Relaxed point defects in LiGaTe2 (I-42d)

Each is one defect in a periodic cell, named by the atoms that it adds and removes. Nearby atoms may have rearranged, and its site needn't be the most stable one. Unless it was free, the lattice is the bulk crystal's, which may come from another functional.

Zn in place of one Ga atom (Ga23Li24Te48Zn, charge -1), relaxed in r2SCAN:
96
Lattice="-9.566 -9.566 -5.9095 -9.566 9.566 5.9095 -6.3774 6.3774 -11.819" pbc="T T T"
Te -14.231 -1.61 -16.239
Li -15.973 -0.02 -14.768
Te -14.356 -4.697 -13.298
Te -20.737 1.699 -13.302
Te -14.347 1.697 -13.299
Li -19.119 -0.005 -11.835
Li -12.759 -0.022 -11.796
Ga -15.946 3.168 -11.816
Ga -9.561 3.209 -11.805
Li -12.76 6.365 -11.824
Li -6.389 6.378 -11.807
Te -14.439 -1.597 -10.355
Te -11.046 1.599 -10.352
Te -20.819 4.779 -10.363
Te -11.073 7.969 -10.369
Te -11.058 -4.794 -10.346
Te -17.413 1.582 -10.329
Te -14.46 4.773 -10.343
Te -8.099 4.795 -10.324
Te -17.434 7.973 -10.334
Li -12.761 -3.164 -8.88
Ga -15.874 -0.028 -8.894
Ga -9.57 0.008 -8.861
Li -19.128 3.176 -8.872
Li -12.745 3.191 -8.861
Li -6.359 3.191 -8.864
Ga -15.943 6.37 -8.867
Li -19.144 9.561 -8.852
Li -12.762 9.563 -8.877
Ga -22.348 6.306 -8.841
Ga -9.548 6.449 -8.839
Te -11.173 -7.86 -7.383
Te -17.527 -1.479 -7.406
Te -11.146 -1.487 -7.376
Te -14.345 1.501 -7.375
Te -7.979 1.484 -7.388
Te -17.541 4.893 -7.387
Te -11.159 4.907 -7.404
Te -20.738 7.844 -7.402
Te -14.355 7.859 -7.387
Te -7.981 7.886 -7.377
Te -17.546 11.281 -7.386
Li -9.558 -3.194 -5.911
Ga -12.754 0.008 -5.919
Ga -6.38 0.013 -5.903
Li -15.943 3.19 -5.906
Li -9.571 3.21 -5.894
Li -3.224 3.194 -5.937
Ga -19.153 6.375 -5.915
Ga -12.741 6.375 -5.914
Zn -6.381 6.377 -5.916
Li -15.962 9.558 -5.916
Ga -12.754 12.75 -5.907
Te -11.27 -4.778 -4.451
Te -14.236 -1.595 -4.439
Te -7.859 -1.599 -4.432
Te -17.653 1.587 -4.438
Te -11.273 1.589 -4.43
Te -4.91 1.595 -4.418
Te -14.238 4.789 -4.429
Te -7.884 4.775 -4.449
Te -17.659 7.962 -4.429
Te -11.269 7.968 -4.425
Te -14.246 11.139 -4.45
Ga -12.757 -3.201 -2.964
Ga -6.383 -3.202 -2.954
Li -15.947 -0.005 -2.957
Li -9.567 -0.005 -2.955
Li -3.2 0.001 -2.961
Ga -19.146 3.179 -2.962
Ga -12.755 3.185 -2.955
Ga -6.446 3.211 -2.985
Li -9.548 6.343 -2.963
Li -15.95 6.372 -2.951
Ga -12.752 9.562 -2.958
Te -11.155 -1.72 -1.487
Te -4.789 -1.714 -1.485
Te -14.353 1.705 -1.476
Te -7.977 1.684 -1.462
Te -17.544 4.66 -1.483
Te -11.182 4.675 -1.465
Te -4.79 4.662 -1.508
Te -14.36 8.086 -1.479
Te -11.163 11.046 -1.476
Li -12.746 -0.004 -0.011
Ga -15.964 3.17 0.009
Ga -9.574 3.178 -0.012
Ga -3.217 3.201 -0.009
Li -12.771 6.38 0.007
Li -6.375 6.371 -0.021
Ga -9.555 9.553 -0.025
Te -14.467 4.77 1.474
Te -8.094 4.782 1.467
Te -11.051 7.977 1.471
Ga -9.573 6.378 2.95
Te -7.98 7.859 4.434

Zn in place of one Ga atom (Ga23Li24Te48Zn, charge +1), relaxed in r2SCAN:
96
Lattice="-9.566 -9.566 -5.9095 -9.566 9.566 5.9095 -6.3774 6.3774 -11.819" pbc="T T T"
Te -14.226 -1.456 -16.457
Li -15.815 0.073 -14.841
Te -14.901 -4.162 -13.572
Te -20.735 1.738 -13.3
Te -14.32 1.74 -13.303
Ga -9.618 3.087 -11.945
Li -12.771 0.031 -11.812
Ga -15.922 3.203 -11.817
Li -19.182 6.363 -11.773
Li -19.231 0.173 -11.687
Li -12.681 6.343 -11.722
Te -8.066 4.668 -10.556
Te -11.08 -4.734 -10.352
Te -11.07 1.591 -10.356
Te -17.361 1.568 -10.34
Te -20.932 4.785 -10.268
Te -14.443 4.764 -10.307
Te -17.435 7.936 -10.326
Te -10.932 7.968 -10.252
Te -14.345 -1.505 -10.194
Li -6.467 3.127 -8.973
Ga -9.48 6.189 -9.001
Ga -22.376 6.571 -9.005
Ga -9.572 0.006 -8.886
Li -19.093 3.194 -8.89
Ga -15.933 6.37 -8.856
Li -19.167 9.536 -8.915
Li -12.74 9.558 -8.858
Li -12.739 -3.181 -8.756
Ga -15.87 0.046 -8.771
Li -12.723 3.192 -8.843
Te -7.388 7.347 -7.663
Te -17.537 11.203 -7.463
Te -11.155 -7.829 -7.423
Te -17.495 -1.459 -7.357
Te -11.122 -1.461 -7.353
Te -7.973 1.484 -7.417
Te -17.538 4.895 -7.38
Te -11.073 4.88 -7.385
Te -20.79 7.883 -7.391
Te -14.32 7.85 -7.391
Te -14.318 1.558 -7.303
Ga -12.711 -6.374 -5.897
Li -15.934 -3.194 -5.881
Li -9.551 -3.19 -5.901
Ga -19.099 0.004 -5.893
Ga -12.722 0.021 -5.888
Ga -6.373 0.008 -5.943
Li -15.935 3.236 -5.859
Li -9.533 3.151 -5.898
Ga -19.15 6.39 -5.945
Ga -12.702 6.382 -5.937
Li -15.922 9.567 -5.93
Ga -12.788 12.767 -5.918
Zn -6.371 6.365 -5.259
Te -7.866 -1.569 -4.463
Te -17.67 8 -4.488
Te -11.247 -4.789 -4.391
Te -14.212 -1.589 -4.433
Te -17.644 1.621 -4.422
Te -11.211 1.587 -4.415
Te -4.944 1.629 -4.442
Te -14.163 4.801 -4.44
Te -11.214 7.952 -4.429
Te -14.223 11.155 -4.42
Te -7.968 4.685 -4.262
Ga -6.382 -3.158 -2.998
Li -15.927 0.01 -2.966
Li -3.196 0.025 -2.984
Ga -19.133 3.231 -2.983
Ga -12.693 3.188 -2.967
Li -15.907 6.433 -3.042
Ga -12.717 9.56 -2.961
Ga -12.734 -3.164 -2.944
Li -9.548 -0.015 -2.919
Ga -6.425 3.136 -2.851
Li -9.578 6.371 -2.836
Te -17.526 4.765 -1.573
Te -4.787 -1.701 -1.518
Te -14.318 1.726 -1.518
Te -14.327 8.087 -1.495
Te -11.105 11.043 -1.508
Te -11.171 -1.688 -1.435
Te -7.945 1.612 -1.364
Te -11.16 4.646 -1.416
Te -4.789 4.635 -1.43
Li -19.119 0.018 -0.087
Ga -15.874 3.311 -0.138
Ga -9.563 3.149 0.031
Li -12.733 6.409 -0.001
Li -12.604 12.579 0.142
Te -14.44 4.826 1.447
Te -8.075 4.762 1.477
Te -11.04 7.992 1.475
Ga -9.575 6.358 2.923
Te -7.974 7.85 4.39

Zn in place of one Ga atom (Ga23Li24Te48Zn, atomic moments summing to 0.6 μB), relaxed in r2SCAN:
96
Lattice="-9.566 -9.566 -5.9095 -9.566 9.566 5.9095 -6.3774 6.3774 -11.819" pbc="T T T"
Te -14.229 -1.616 -16.237
Li -15.965 -0.025 -14.771
Te -14.328 -4.693 -13.28
Te -20.737 1.697 -13.3
Te -14.353 1.692 -13.294
Li -19.133 0.003 -11.828
Li -12.75 -0.016 -11.798
Ga -22.32 3.192 -11.818
Ga -15.952 3.173 -11.81
Ga -9.562 3.203 -11.809
Li -12.76 6.354 -11.81
Li -6.382 6.374 -11.809
Te -20.817 4.775 -10.359
Te -11.069 7.962 -10.355
Te -11.06 -4.788 -10.34
Te -14.438 -1.582 -10.343
Te -17.427 1.594 -10.324
Te -11.044 1.596 -10.343
Te -14.464 4.769 -10.332
Te -8.091 4.799 -10.323
Te -17.433 7.964 -10.33
Li -12.77 -3.183 -8.866
Ga -15.904 -0.011 -8.885
Ga -9.566 -0.001 -8.862
Li -19.134 3.186 -8.86
Li -12.752 3.183 -8.852
Li -6.36 3.194 -8.858
Ga -15.947 6.366 -8.857
Li -19.137 9.562 -8.853
Li -12.762 9.554 -8.868
Ga -22.325 6.322 -8.839
Ga -9.553 6.426 -8.832
Te -11.168 -7.865 -7.383
Te -17.523 -1.481 -7.396
Te -11.158 -1.481 -7.378
Te -14.354 1.497 -7.361
Te -7.97 1.489 -7.384
Te -17.539 4.887 -7.374
Te -11.161 4.903 -7.391
Te -20.726 7.851 -7.393
Te -14.354 7.854 -7.381
Te -7.989 7.885 -7.362
Te -17.541 11.275 -7.379
Li -9.562 -3.196 -5.909
Ga -12.766 0 -5.902
Ga -6.373 0.006 -5.905
Li -15.951 3.189 -5.888
Li -9.575 3.198 -5.888
Li -3.207 3.177 -5.922
Ga -19.144 6.374 -5.907
Ga -12.751 6.374 -5.902
Zn -6.374 6.373 -5.902
Li -15.953 9.559 -5.91
Te -11.284 -4.783 -4.446
Te -14.246 -1.601 -4.427
Te -7.856 -1.597 -4.433
Te -17.657 1.585 -4.426
Te -11.27 1.583 -4.419
Te -4.899 1.585 -4.414
Te -14.239 4.782 -4.421
Te -7.874 4.77 -4.437
Te -17.65 7.964 -4.427
Te -11.264 7.965 -4.421
Te -14.235 11.15 -4.439
Ga -12.763 -3.198 -2.952
Li -3.193 -0.004 -2.953
Ga -19.143 3.18 -2.955
Ga -6.424 3.188 -2.975
Li -9.553 6.351 -2.954
Ga -12.754 9.564 -2.95
Ga -6.381 -3.198 -2.949
Li -15.947 -0.003 -2.95
Li -9.565 -0.012 -2.943
Ga -12.755 3.187 -2.949
Li -15.946 6.374 -2.944
Te -11.159 -1.721 -1.48
Te -4.784 -1.708 -1.479
Te -14.346 1.7 -1.475
Te -7.969 1.681 -1.454
Te -17.538 4.659 -1.475
Te -11.168 4.665 -1.46
Te -4.801 4.662 -1.491
Te -14.35 8.081 -1.473
Te -11.157 11.044 -1.474
Li -12.747 -0.006 -0.005
Ga -15.949 3.171 0.011
Ga -9.569 3.172 0.004
Ga -3.214 3.182 -0.006
Li -12.759 6.381 0.009
Li -6.383 6.37 -0.004
Ga -9.563 9.553 -0.007
Te -14.46 4.778 1.478
Te -8.088 4.775 1.48
Te -11.049 7.97 1.483
Ga -9.567 6.373 2.958
Te -7.977 7.861 4.432
